Relaxed crystal structures

AgSn3Te4 (R-3m), relaxed in r2SCAN+rVV10:
{"group": "R-3m", "cell": {"a": 4.357, "c": 42.835}, "sites": [["Ag", "3a", 0, 0, 0], ["Sn", "3b", 0, 0, 0.5], ["Sn", "6c", 0, 0, 0.2546], ["Te", "6c", 0, 0, 0.1235], ["Te", "6c", 0, 0, 0.371]]}

CaSn4Te5 (I4/mmm), relaxed in rev-vdW-DF2:
{"group": "I4/mmm", "cell": {"a": 4.503, "c": 31.937}, "sites": [["Ca", "2a", 0, 0, 0], ["Sn", "4e", 0, 0, 0.2007], ["Sn", "4e", 0, 0, 0.4], ["Te", "2b", 0, 0, 0.5], ["Te", "4e", 0, 0, 0.0997], ["Te", "4e", 0, 0, 0.3003]]}
